Relaxed structures from a DFT study of Al(CH3)2I adsorbed on Cu(111)

They can include metastable forms and reference structures, such as a clean host or a free molecule. Learned potentials proposed many of the starting structures, and made any amorphous part.

A slab (AlC2Cu64H6I), relaxed in rev-vdW-DF2 with the first 32 atoms held:
74
Lattice="10.2041 0 0 -5.102 8.837 0 0 0 22.5" pbc="T T F"
Cu 1.276 0.736 6
Cu 3.826 0.736 6
Cu 6.378 0.736 6
Cu 8.929 0.736 6
Cu 0 2.946 6
Cu 2.551 2.946 6
Cu 5.102 2.946 6
Cu 7.653 2.946 6
Cu -1.276 5.155 6
Cu 1.275 5.155 6
Cu 3.826 5.155 6
Cu 6.378 5.155 6
Cu -2.551 7.364 6
Cu 0 7.364 6
Cu 2.551 7.364 6
Cu 5.102 7.364 6
Cu 0 0 8.083
Cu 2.551 0 8.083
Cu 5.102 0 8.083
Cu 7.653 0 8.083
Cu -1.276 2.209 8.083
Cu 1.275 2.209 8.083
Cu 3.826 2.209 8.083
Cu 6.378 2.209 8.083
Cu -2.551 4.418 8.083
Cu 0 4.418 8.083
Cu 2.551 4.418 8.083
Cu 5.102 4.418 8.083
Cu -3.827 6.628 8.083
Cu -1.276 6.628 8.083
Cu 1.276 6.628 8.083
Cu 3.826 6.628 8.083
Cu -0.034 1.487 10.141
Cu 2.512 1.488 10.149
Cu 5.072 1.49 10.148
Cu 7.627 1.488 10.146
Cu 1.241 3.698 10.146
Cu 3.795 3.7 10.144
Cu 6.347 3.699 10.148
Cu 2.52 5.913 10.146
Cu 5.069 5.917 10.149
Cu -3.847 8.112 10.143
Cu 3.797 8.122 10.141
Cu -1.312 3.716 10.167
Cu -2.578 5.914 10.162
Cu -0.039 5.914 10.166
Cu -1.309 8.112 10.162
Cu 1.228 8.114 10.167
Cu 1.218 0.755 12.224
Cu 3.792 0.79 12.186
Cu 6.345 0.77 12.209
Cu 8.885 0.761 12.231
Cu -0.034 2.957 12.199
Cu 2.51 2.972 12.206
Cu 5.055 2.972 12.215
Cu 7.607 2.957 12.21
Cu -1.321 5.146 12.248
Cu 1.259 5.164 12.196
Cu 3.782 5.177 12.206
Cu 6.314 5.157 12.186
Cu -2.629 7.408 12.242
Cu -0.015 7.407 12.248
Cu 2.524 7.387 12.199
Cu 5.057 7.403 12.223
Al -3.937 8.157 14.442
I -1.307 6.646 14.559
H 2.672 1.403 15.01
H 5.229 5.806 15.012
C 1.763 0.936 15.418
H 0.968 1.7 15.417
C 5.177 6.825 15.422
H 4.116 7.127 15.426
H 1.961 0.652 16.467
H 5.526 6.796 16.469

A slab (AlC2Cu64H6I), relaxed in rev-vdW-DF2 with the first 32 atoms held:
74
Lattice="10.2041 0 0 -5.102 8.837 0 0 0 22.5" pbc="T T F"
Cu 1.276 0.736 6
Cu 3.826 0.736 6
Cu 6.378 0.736 6
Cu 8.929 0.736 6
Cu 0 2.946 6
Cu 2.551 2.946 6
Cu 5.102 2.946 6
Cu 7.653 2.946 6
Cu -1.276 5.155 6
Cu 1.275 5.155 6
Cu 3.826 5.155 6
Cu 6.378 5.155 6
Cu -2.551 7.364 6
Cu 0 7.364 6
Cu 2.551 7.364 6
Cu 5.102 7.364 6
Cu 0 0 8.083
Cu 2.551 0 8.083
Cu 5.102 0 8.083
Cu 7.653 0 8.083
Cu -1.276 2.209 8.083
Cu 1.275 2.209 8.083
Cu 3.826 2.209 8.083
Cu 6.378 2.209 8.083
Cu -2.551 4.418 8.083
Cu 0 4.418 8.083
Cu 2.551 4.418 8.083
Cu 5.102 4.418 8.083
Cu -3.827 6.628 8.083
Cu -1.276 6.628 8.083
Cu 1.276 6.628 8.083
Cu 3.826 6.628 8.083
Cu -0.033 1.49 10.141
Cu 2.516 1.498 10.149
Cu 7.621 1.491 10.147
Cu 3.8 3.697 10.132
Cu 5.063 5.909 10.149
Cu -3.858 8.119 10.134
Cu 3.795 8.12 10.141
Cu 5.067 1.494 10.154
Cu -1.31 3.713 10.164
Cu 1.239 3.708 10.151
Cu 6.342 3.702 10.154
Cu -2.572 5.907 10.161
Cu -0.028 5.907 10.174
Cu 2.51 5.91 10.151
Cu -1.3 8.111 10.161
Cu 1.231 8.115 10.164
Cu 1.232 0.758 12.199
Cu 3.78 0.772 12.206
Cu 6.338 0.775 12.212
Cu 8.888 0.76 12.214
Cu -0.047 2.942 12.183
Cu 2.525 2.974 12.222
Cu 5.057 2.971 12.232
Cu 7.6 2.961 12.212
Cu -1.342 5.16 12.249
Cu 3.789 5.163 12.222
Cu 6.323 5.178 12.206
Cu -2.617 7.402 12.196
Cu -0.038 7.419 12.249
Cu 2.531 7.406 12.183
Cu 5.062 7.391 12.199
Cu 1.267 5.16 12.251
Al 2.589 4.396 14.441
I -0.045 5.917 14.561
H 1.105 2.29 14.995
H 3.666 6.737 14.996
C 1.992 2.782 15.421
H 4.741 5.395 15.446
C 3.688 5.722 15.42
H 2.803 2.036 15.451
H 1.76 3.074 16.46
H 3.323 5.773 16.461

A slab (AlC2Cu64H6I), relaxed in rev-vdW-DF2 with the first 32 atoms held:
74
Lattice="10.2041 0 0 -5.102 8.837 0 0 0 22.5" pbc="T T F"
Cu 1.276 0.736 6
Cu 3.826 0.736 6
Cu 6.378 0.736 6
Cu 8.929 0.736 6
Cu 0 2.946 6
Cu 2.551 2.946 6
Cu 5.102 2.946 6
Cu 7.653 2.946 6
Cu -1.276 5.155 6
Cu 1.275 5.155 6
Cu 3.826 5.155 6
Cu 6.378 5.155 6
Cu -2.551 7.364 6
Cu 0 7.364 6
Cu 2.551 7.364 6
Cu 5.102 7.364 6
Cu 0 0 8.083
Cu 2.551 0 8.083
Cu 5.102 0 8.083
Cu 7.653 0 8.083
Cu -1.276 2.209 8.083
Cu 1.275 2.209 8.083
Cu 3.826 2.209 8.083
Cu 6.378 2.209 8.083
Cu -2.551 4.418 8.083
Cu 0 4.418 8.083
Cu 2.551 4.418 8.083
Cu 5.102 4.418 8.083
Cu -3.827 6.628 8.083
Cu -1.276 6.628 8.083
Cu 1.276 6.628 8.083
Cu 3.826 6.628 8.083
Cu -0.029 1.485 10.139
Cu 2.521 1.495 10.125
Cu 7.621 1.492 10.139
Cu 1.241 3.697 10.149
Cu 6.349 3.701 10.145
Cu 2.519 5.912 10.147
Cu 5.071 5.91 10.146
Cu 3.796 8.123 10.143
Cu 5.064 1.49 10.156
Cu -1.31 3.715 10.166
Cu 3.791 3.7 10.155
Cu -2.579 5.921 10.169
Cu -0.039 5.913 10.162
Cu -3.85 8.11 10.153
Cu -1.304 8.112 10.161
Cu 1.23 8.111 10.168
Cu 1.239 0.769 12.208
Cu 3.768 0.79 12.21
Cu 6.34 0.768 12.2
Cu 8.886 0.762 12.201
Cu -0.036 2.954 12.207
Cu 2.504 2.97 12.222
Cu 5.062 2.979 12.206
Cu 7.604 2.955 12.205
Cu -1.325 5.146 12.237
Cu 1.26 5.163 12.191
Cu 3.787 5.178 12.221
Cu 6.315 5.17 12.194
Cu 2.525 7.388 12.209
Cu 5.05 7.387 12.202
Cu -2.611 7.42 12.261
Cu -0.01 7.399 12.251
Al 2.374 0.247 14.458
I -1.253 6.502 14.586
H 4.773 1.273 14.918
H 5.335 7.712 15.07
H 0.023 0.599 15.447
C 3.771 1.316 15.37
H 3.463 2.375 15.395
C -4.358 8.602 15.469
H 3.85 0.957 16.411
H -4.09 8.408 16.521
